Relaxed crystal structures

Co3TeO8 (R-3m), relaxed in r2SCAN+rVV10:
{"group": "R-3m", "cell": {"a": 5.746, "c": 13.23}, "sites": [["Co", "9d", 0.5, 0, 0.5], ["Te", "3b", 0, 0, 0.5], ["O", "6c", 0, 0, 0.2314], ["O", "18h", 0.1639, 0.8361, 0.0929]]}

Cs8HO3 (R-3m), relaxed in r2SCAN+rVV10:
{"group": "R-3m", "cell": {"a": 8.41, "c": 26.514}, "sites": [["O", "9d", 0.5, 0, 0.5], ["H", "3b", 0, 0, 0.5], ["Cs", "6c", 0, 0, 0.2274], ["Cs", "18h", 0.158, 0.842, 0.1088]]}

K8H3O (R-3m), relaxed in r2SCAN+rVV10:
{"group": "R-3m", "cell": {"a": 8.087, "c": 22.338}, "sites": [["H", "9d", 0.5, 0, 0.5], ["O", "3b", 0, 0, 0.5], ["K", "6c", 0, 0, 0.2366], ["K", "18h", 0.1794, 0.8206, 0.1004]]}

K8HO3 (R-3m), relaxed in r2SCAN+rVV10:
{"group": "R-3m", "cell": {"a": 8.017, "c": 23.228}, "sites": [["O", "9d", 0.5, 0, 0.5], ["H", "3b", 0, 0, 0.5], ["K", "6c", 0, 0, 0.2225], ["K", "18h", 0.1566, 0.8434, 0.1126]]}

Cs8H3O (R-3m), relaxed in r2SCAN+rVV10:
{"group": "R-3m", "cell": {"a": 9.028, "c": 25.153}, "sites": [["H", "9d", 0.5, 0, 0.5], ["O", "3b", 0, 0, 0.5], ["Cs", "6c", 0, 0, 0.2338], ["Cs", "18h", 0.1797, 0.8203, 0.1022]]}

Cs3RbH2 (R-3m), relaxed in r2SCAN+rVV10:
{"group": "R-3m", "cell": {"a": 9.196, "c": 24.593}, "sites": [["H", "9d", 0.5, 0, 0.5], ["H", "3b", 0, 0, 0.5], ["Rb", "6c", 0, 0, 0.236], ["Cs", "18h", 0.1674, 0.8326, 0.0965]]}

Rb8H3O (R-3m), relaxed in r2SCAN+rVV10:
{"group": "R-3m", "cell": {"a": 8.542, "c": 23.739}, "sites": [["H", "9d", 0.5, 0, 0.5], ["O", "3b", 0, 0, 0.5], ["Rb", "6c", 0, 0, 0.2363], ["Rb", "18h", 0.1794, 0.8206, 0.101]]}

Cs2Rb6H3O (R-3m), relaxed in r2SCAN+rVV10:
{"group": "R-3m", "cell": {"a": 8.645, "c": 24.206}, "sites": [["H", "9d", 0.5, 0, 0.5], ["O", "3b", 0, 0, 0.5], ["Cs", "6c", 0, 0, 0.2411], ["Rb", "18h", 0.1786, 0.8214, 0.1033]]}

K8AuO3 (R-3m), relaxed in r2SCAN+rVV10:
{"group": "R-3m", "cell": {"a": 8.388, "c": 22.568}, "sites": [["O", "9d", 0.5, 0, 0.5], ["Au", "3b", 0, 0, 0.5], ["K", "6c", 0, 0, 0.2237], ["K", "18h", 0.1411, 0.8589, 0.109]]}

Cs8H3S (R-3m), relaxed in r2SCAN:
{"group": "R-3m", "cell": {"a": 9.561, "c": 26.287}, "sites": [["H", "9d", 0.5, 0, 0.5], ["S", "3b", 0, 0, 0.5], ["Cs", "6c", 0, 0, 0.2275], ["Cs", "18h", 0.1658, 0.8342, 0.0962]]}

Rb8H3S (R-3m), relaxed in r2SCAN+rVV10:
{"group": "R-3m", "cell": {"a": 8.908, "c": 24.559}, "sites": [["H", "9d", 0.5, 0, 0.5], ["S", "3b", 0, 0, 0.5], ["Rb", "6c", 0, 0, 0.2303], ["Rb", "18h", 0.1643, 0.8357, 0.0952]]}

K8H3O (P4/nmm), relaxed in r2SCAN+rVV10:
{"group": "P4/nmm", "origin": 1, "cell": {"a": 5.498, "c": 34.653}, "sites": [["H", "2a", 0, 0, 0], ["K", "2c", 0, 0.5, 0.0039], ["K", "4f", 0, 0, 0.079], ["O", "2c", 0, 0.5, 0.0778], ["H", "2c", 0, 0.5, 0.1058], ["H", "2c", 0, 0.5, 0.9109], ["K", "2c", 0, 0.5, 0.831], ["K", "2c", 0, 0.5, 0.2408], ["K", "2c", 0, 0.5, 0.685], ["K", "2c", 0, 0.5, 0.3884], ["K", "2c", 0, 0.5, 0.5374]]}

K8H3O (R-3m), relaxed in r2SCAN+rVV10:
{"group": "R-3m", "cell": {"a": 8.397, "c": 20.392}, "sites": [["H", "9d", 0.5, 0, 0.5], ["O", "3a", 0, 0, 0], ["K", "6c", 0, 0, 0.235], ["K", "18h", 0.143, 0.857, 0.0786]]}
